Relaxed surfaces of TiO2 (Pbca)

Miller indices refer to the conventional cell with roughly a = 5.1 Å, b = 9.2 Å, c = 5.4 Å. A slab's termination, or an adsorbate's site, needn't be the most stable one. Unless it was free, the lattice is the bulk crystal's, which may come from another functional.

A (021) slab with H2O added as an adsorbate (2 H, 49 O and 24 Ti atoms), relaxed in r2SCAN with the first 24 atoms held:
75
Lattice="5.1354 0 0 0 14.2627 0 0 0 24.1907" pbc="T T F"
O 3.386 3.409 6.211
O 2.277 6.902 6.161
O 4.309 10.542 6.213
O 0.281 14.033 6.161
O 0.915 4.32 6.755
O 1.646 11.452 6.756
O 2.722 0.835 6.913
O 4.973 7.967 6.914
Ti 0.818 6.228 7.019
Ti 1.741 13.36 7.018
Ti 1.969 2.665 7.068
Ti 0.59 9.797 7.068
Ti 4.441 0.308 7.623
O 0.168 2.043 7.579
Ti 3.254 7.441 7.623
O 2.393 9.175 7.579
Ti 4.404 3.82 7.664
O 4.169 5.695 7.717
Ti 3.289 10.951 7.667
O 3.525 12.827 7.718
O 2.753 3.156 8.6
O 1.636 6.513 8.556
O 4.941 10.288 8.601
O 0.924 13.645 8.556
O 0.206 3.922 9.605
O 3.51 7.678 9.644
O 2.356 11.062 9.609
O 4.186 0.544 9.671
O 1.607 1.407 10.416
O 0.959 8.539 10.392
Ti 1.813 3.281 10.452
Ti 1.892 6.826 10.491
Ti 0.757 10.417 10.465
Ti 0.655 13.955 10.477
O 2.768 5.065 10.569
O 4.935 12.196 10.578
O 0.196 6.24 11.097
O 2.363 13.372 11.108
Ti 4.459 4.494 11.183
Ti 4.372 8.028 11.227
Ti 3.233 11.631 11.193
Ti 3.311 0.894 11.286
O 3.526 2.766 11.297
O 4.174 9.898 11.291
O 0.954 3.645 12.031
O 1.625 10.759 12.041
O 4.936 0.231 12.087
O 2.774 7.373 12.075
O 4.207 4.793 13.118
O 0.192 8.145 13.086
O 3.506 11.92 13.127
O 2.422 0.986 13.154
Ti 0.755 0.37 13.934
O 4.983 2.119 14.026
Ti 0.693 3.811 14.02
O 1.597 5.605 13.979
Ti 1.841 7.474 14.027
O 0.976 12.746 13.959
O 2.743 9.258 14.112
Ti 1.891 10.998 14.064
Ti 3.376 5.067 14.644
Ti 4.543 8.639 14.616
Ti 4.332 12.208 14.661
Ti 3.172 1.461 14.83
O 2.388 3.334 14.771
O 0.17 10.469 14.769
O 3.491 6.973 14.925
O 4.235 14.101 14.947
O 1.671 0.775 15.521
O 4.821 4.343 15.532
O 0.822 7.895 15.478
O 2.868 11.537 15.523
H 4.469 2.971 16.455
H 4.975 1.527 16.724
O 4.16 2.048 16.658

A (021) slab with H2O added as an adsorbate (2 H, 49 O and 24 Ti atoms), relaxed in r2SCAN with the first 24 atoms held:
75
Lattice="5.1354 0 0 0 14.2627 0 0 0 24.1907" pbc="T T F"
O 3.386 3.409 6.211
O 2.277 6.902 6.161
O 4.309 10.542 6.213
O 0.281 14.033 6.161
O 0.915 4.32 6.755
O 1.646 11.452 6.756
O 2.722 0.835 6.913
O 4.973 7.967 6.914
Ti 0.818 6.228 7.019
Ti 1.741 13.36 7.018
Ti 1.969 2.665 7.068
Ti 0.59 9.797 7.068
Ti 4.441 0.308 7.623
O 0.168 2.043 7.579
Ti 3.254 7.441 7.623
O 2.393 9.175 7.579
Ti 4.404 3.82 7.664
O 4.169 5.695 7.717
Ti 3.289 10.951 7.667
O 3.525 12.827 7.718
O 2.753 3.156 8.6
O 1.636 6.513 8.556
O 4.941 10.288 8.601
O 0.924 13.645 8.556
O 4.183 0.537 9.636
O 0.2 3.929 9.61
O 3.507 7.679 9.646
O 2.373 11.059 9.628
O 1.599 1.402 10.383
O 0.956 8.54 10.387
Ti 0.786 10.422 10.43
Ti 1.797 3.287 10.464
Ti 1.89 6.824 10.494
Ti 0.679 13.939 10.482
O 2.755 5.063 10.582
O 4.949 12.191 10.599
O 0.191 6.24 11.106
O 2.366 13.363 11.114
Ti 3.314 0.892 11.207
Ti 4.454 4.491 11.194
Ti 4.371 8.03 11.227
O 3.518 2.764 11.284
O 4.18 9.899 11.302
Ti 3.271 11.613 11.278
O 0.93 3.622 12.041
O 1.627 10.739 12.047
O 4.916 0.251 12.063
O 2.768 7.379 12.077
O 2.342 1.018 13.065
O 4.18 4.773 13.131
O 0.181 8.14 13.084
O 3.503 11.887 13.194
Ti 0.673 0.309 13.943
O 0.919 12.723 13.894
O 1.577 5.597 13.977
Ti 1.823 7.466 14.03
Ti 1.871 10.998 13.998
O 4.917 2.118 14.101
Ti 0.647 3.83 14.072
O 2.72 9.264 14.134
Ti 3.105 1.485 14.61
Ti 4.525 8.633 14.613
Ti 3.355 5.061 14.664
O 2.369 3.316 14.784
O 0.149 10.446 14.767
Ti 4.317 12.181 14.844
O 3.468 6.968 14.926
O 4.184 14.112 14.91
O 1.693 0.698 15.453
O 4.812 4.383 15.53
O 0.8 7.88 15.478
O 2.769 11.569 15.571
H 1.252 12.043 16.539
O 0.392 12.5 16.655
H 0.642 13.437 16.67

A (021) slab with NH3 added as an adsorbate (3 H, 1 N, 48 O and 24 Ti atoms), relaxed in r2SCAN with the first 24 atoms held:
76
Lattice="5.1354 0 0 0 14.2627 0 0 0 24.1907" pbc="T T F"
O 3.386 3.409 6.211
O 2.277 6.902 6.161
O 4.309 10.542 6.213
O 0.281 14.033 6.161
O 0.915 4.32 6.755
O 1.646 11.452 6.756
O 2.722 0.835 6.913
O 4.973 7.967 6.914
Ti 0.818 6.228 7.019
Ti 1.741 13.36 7.018
Ti 1.969 2.665 7.068
Ti 0.59 9.797 7.068
Ti 4.441 0.308 7.623
O 0.168 2.043 7.579
Ti 3.254 7.441 7.623
O 2.393 9.175 7.579
Ti 4.404 3.82 7.664
O 4.169 5.695 7.717
Ti 3.289 10.951 7.667
O 3.525 12.827 7.718
O 2.753 3.156 8.6
O 1.636 6.513 8.556
O 4.941 10.288 8.601
O 0.924 13.645 8.556
O 4.186 0.544 9.643
O 0.205 3.929 9.606
O 2.353 11.053 9.608
O 3.51 7.673 9.669
O 1.601 1.405 10.392
O 0.954 8.537 10.412
Ti 1.804 3.285 10.464
Ti 1.905 6.83 10.48
Ti 0.747 10.411 10.46
Ti 0.668 13.954 10.49
O 2.761 5.064 10.578
O 4.927 12.194 10.575
O 0.197 6.238 11.109
O 2.363 13.369 11.101
Ti 3.322 0.896 11.222
Ti 4.462 4.501 11.183
Ti 3.234 11.621 11.185
O 3.523 2.764 11.287
Ti 4.382 8.023 11.283
O 4.169 9.896 11.299
O 0.936 3.624 12.04
O 1.61 10.765 12.041
O 4.92 0.242 12.075
O 2.761 7.369 12.088
O 2.366 1.014 13.083
O 4.188 4.778 13.118
O 0.15 8.127 13.142
O 3.488 11.916 13.121
Ti 0.715 0.345 14.019
O 1.575 5.609 13.961
Ti 1.792 7.494 13.959
Ti 1.869 10.965 14.044
O 0.957 12.739 13.964
O 4.949 2.125 14.111
Ti 0.664 3.862 14.06
O 2.72 9.254 14.083
Ti 3.149 1.506 14.612
Ti 3.359 5.07 14.645
Ti 4.315 12.204 14.644
O 2.383 3.332 14.771
Ti 4.503 8.612 14.799
O 0.169 10.474 14.792
O 3.464 6.957 14.923
O 4.207 14.109 14.93
O 1.737 0.757 15.475
O 4.819 4.403 15.521
O 0.869 7.893 15.523
O 2.856 11.525 15.531
H 2.711 8.538 16.823
N 3.582 9.061 16.79
H 3.34 10.052 16.808
H 4.141 8.819 17.599

A (021) slab with NH3 added as an adsorbate (3 H, 1 N, 48 O and 24 Ti atoms), relaxed in r2SCAN with the first 24 atoms held:
76
Lattice="5.1354 0 0 0 14.2627 0 0 0 24.1907" pbc="T T F"
O 3.386 3.409 6.211
O 2.277 6.902 6.161
O 4.309 10.542 6.213
O 0.281 14.033 6.161
O 0.915 4.32 6.755
O 1.646 11.452 6.756
O 2.722 0.835 6.913
O 4.973 7.967 6.914
Ti 0.818 6.228 7.019
Ti 1.741 13.36 7.018
Ti 1.969 2.665 7.068
Ti 0.59 9.797 7.068
Ti 4.441 0.308 7.623
O 0.168 2.043 7.579
Ti 3.254 7.441 7.623
O 2.393 9.175 7.579
Ti 4.404 3.82 7.664
O 4.169 5.695 7.717
Ti 3.289 10.951 7.667
O 3.525 12.827 7.718
O 2.753 3.156 8.6
O 1.636 6.513 8.556
O 4.941 10.288 8.601
O 0.924 13.645 8.556
O 4.184 0.544 9.642
O 0.205 3.93 9.606
O 2.351 11.053 9.608
O 3.508 7.673 9.671
O 1.599 1.406 10.391
O 0.951 8.538 10.413
Ti 1.803 3.284 10.464
Ti 1.907 6.828 10.48
Ti 0.746 10.409 10.46
Ti 0.667 13.952 10.491
O 2.759 5.066 10.579
O 4.926 12.195 10.575
O 0.195 6.24 11.11
O 2.362 13.37 11.1
Ti 3.321 0.897 11.221
Ti 4.463 4.501 11.184
Ti 3.233 11.62 11.184
O 3.521 2.765 11.286
Ti 4.382 8.022 11.287
O 4.167 9.897 11.299
O 0.935 3.626 12.04
O 1.608 10.766 12.04
O 4.919 0.244 12.074
O 2.758 7.373 12.091
O 2.364 1.015 13.082
O 4.185 4.78 13.118
O 0.144 8.13 13.145
O 3.486 11.916 13.119
Ti 0.712 0.347 14.017
O 1.572 5.613 13.961
Ti 1.791 7.499 13.958
Ti 1.863 10.966 14.042
O 0.954 12.742 13.961
O 4.946 2.128 14.11
Ti 0.66 3.864 14.06
O 2.714 9.258 14.088
Ti 3.146 1.509 14.611
Ti 3.355 5.074 14.645
Ti 4.31 12.205 14.644
O 2.379 3.335 14.769
Ti 4.502 8.611 14.808
O 0.164 10.478 14.794
O 3.46 6.96 14.923
O 4.204 14.112 14.928
O 1.734 0.76 15.474
O 4.815 4.404 15.52
O 0.865 7.896 15.525
O 2.848 11.537 15.529
H 2.725 8.518 16.844
N 3.571 9.079 16.789
H 3.283 10.058 16.755
H 4.136 8.906 17.611

A (021) slab with NH3 added as an adsorbate (3 H, 1 N, 48 O and 24 Ti atoms), relaxed in r2SCAN with the first 24 atoms held:
76
Lattice="5.1354 0 0 0 14.2627 0 0 0 24.1907" pbc="T T F"
O 3.386 3.409 6.211
O 2.277 6.902 6.161
O 4.309 10.542 6.213
O 0.281 14.033 6.161
O 0.915 4.32 6.755
O 1.646 11.452 6.756
O 2.722 0.835 6.913
O 4.973 7.967 6.914
Ti 0.818 6.228 7.019
Ti 1.741 13.36 7.018
Ti 1.969 2.665 7.068
Ti 0.59 9.797 7.068
Ti 4.441 0.308 7.623
O 0.168 2.043 7.579
Ti 3.254 7.441 7.623
O 2.393 9.175 7.579
Ti 4.404 3.82 7.664
O 4.169 5.695 7.717
Ti 3.289 10.951 7.667
O 3.525 12.827 7.718
O 2.753 3.156 8.6
O 1.636 6.513 8.556
O 4.941 10.288 8.601
O 0.924 13.645 8.556
O 4.187 0.548 9.642
O 0.19 3.928 9.629
O 3.51 7.67 9.639
O 2.358 11.059 9.609
O 1.602 1.41 10.387
Ti 1.773 3.296 10.434
O 0.958 8.534 10.385
Ti 1.879 6.809 10.487
Ti 0.758 10.415 10.464
Ti 0.669 13.957 10.492
O 2.748 5.061 10.597
O 4.937 12.195 10.58
O 0.193 6.234 11.115
O 2.367 13.37 11.099
Ti 3.322 0.9 11.22
Ti 4.375 8.021 11.21
Ti 3.239 11.623 11.189
O 3.519 2.767 11.301
Ti 4.425 4.481 11.277
O 4.175 9.896 11.287
O 1.625 10.757 12.041
O 4.924 0.248 12.075
O 0.941 3.615 12.051
O 2.776 7.378 12.07
O 2.372 1.001 13.075
O 0.221 8.154 13.064
O 3.506 11.915 13.128
O 4.197 4.761 13.183
Ti 0.73 0.341 14.023
Ti 0.678 3.869 14.012
O 1.627 5.602 13.954
Ti 1.878 7.459 13.972
O 0.974 12.736 13.97
O 4.969 2.133 14.124
O 2.768 9.263 14.1
Ti 1.9 10.977 14.064
Ti 3.163 1.508 14.596
Ti 4.578 8.634 14.597
O 2.407 3.31 14.747
Ti 4.328 12.203 14.66
Ti 3.369 5.063 14.832
O 0.18 10.464 14.78
O 3.519 6.994 14.901
O 4.223 14.107 14.929
O 1.757 0.757 15.472
O 0.856 7.872 15.458
O 2.872 11.529 15.528
O 4.898 4.41 15.573
H 1.337 4.94 16.665
N 2.286 5.298 16.798
H 2.199 6.282 17.029
H 2.712 4.812 17.577

A (021) slab (48 O and 24 Ti atoms), relaxed in r2SCAN with the first 24 atoms held:
72
Lattice="5.1354 0 0 0 14.2627 0 0 0 24.1907" pbc="T T F"
O 3.386 3.409 6.211
O 2.277 6.902 6.161
O 4.309 10.542 6.213
O 0.281 14.033 6.161
O 0.915 4.32 6.755
O 1.646 11.452 6.756
O 2.722 0.835 6.913
O 4.973 7.967 6.914
Ti 0.818 6.228 7.019
Ti 1.741 13.36 7.018
Ti 1.969 2.665 7.068
Ti 0.59 9.797 7.068
Ti 4.441 0.308 7.623
O 0.168 2.043 7.579
Ti 3.254 7.441 7.623
O 2.393 9.175 7.579
Ti 4.404 3.82 7.664
O 4.169 5.695 7.717
Ti 3.289 10.951 7.667
O 3.525 12.827 7.718
O 2.753 3.156 8.6
O 1.636 6.513 8.556
O 4.941 10.288 8.601
O 0.924 13.645 8.556
O 4.187 0.545 9.646
O 0.203 3.929 9.612
O 3.508 7.677 9.646
O 2.357 11.059 9.613
O 1.604 1.406 10.394
O 0.955 8.538 10.395
Ti 1.802 3.284 10.463
Ti 1.89 6.821 10.493
Ti 0.757 10.416 10.464
Ti 0.67 13.952 10.492
O 2.761 5.064 10.583
O 4.934 12.195 10.583
O 0.193 6.24 11.107
O 2.366 13.371 11.107
Ti 3.325 0.891 11.227
Ti 4.457 4.486 11.197
Ti 4.37 8.022 11.227
Ti 3.238 11.618 11.198
O 3.523 2.766 11.295
O 4.171 9.898 11.296
O 0.94 3.627 12.043
O 1.619 10.758 12.044
O 4.924 0.245 12.077
O 2.771 7.376 12.077
O 2.375 1.015 13.089
O 4.203 4.789 13.134
O 0.185 8.147 13.09
O 3.492 11.92 13.134
Ti 0.723 0.348 14.024
O 1.601 5.608 13.97
Ti 1.836 7.479 14.024
O 0.959 12.739 13.971
O 4.961 2.13 14.112
Ti 0.684 3.859 14.066
O 2.734 9.261 14.111
Ti 1.875 10.99 14.067
Ti 3.158 1.506 14.621
Ti 4.537 8.638 14.621
Ti 3.386 5.075 14.671
Ti 4.309 12.206 14.671
O 2.405 3.337 14.775
O 0.155 10.468 14.776
O 3.481 6.983 14.934
O 4.214 14.115 14.934
O 1.742 0.762 15.477
O 4.846 4.402 15.528
O 0.818 7.893 15.478
O 2.85 11.533 15.529
